Relaxed crystal structures

Fe3Pt (P-6m2), relaxed in r2SCAN:
{"group": "P-6m2", "cell": {"a": 2.655, "c": 8.692}, "sites": [["Pt", "1a", 0, 0, 0], ["Fe", "1b", 0, 0, 0.5], ["Fe", "2h", "1/3", "2/3", 0.2553]]}
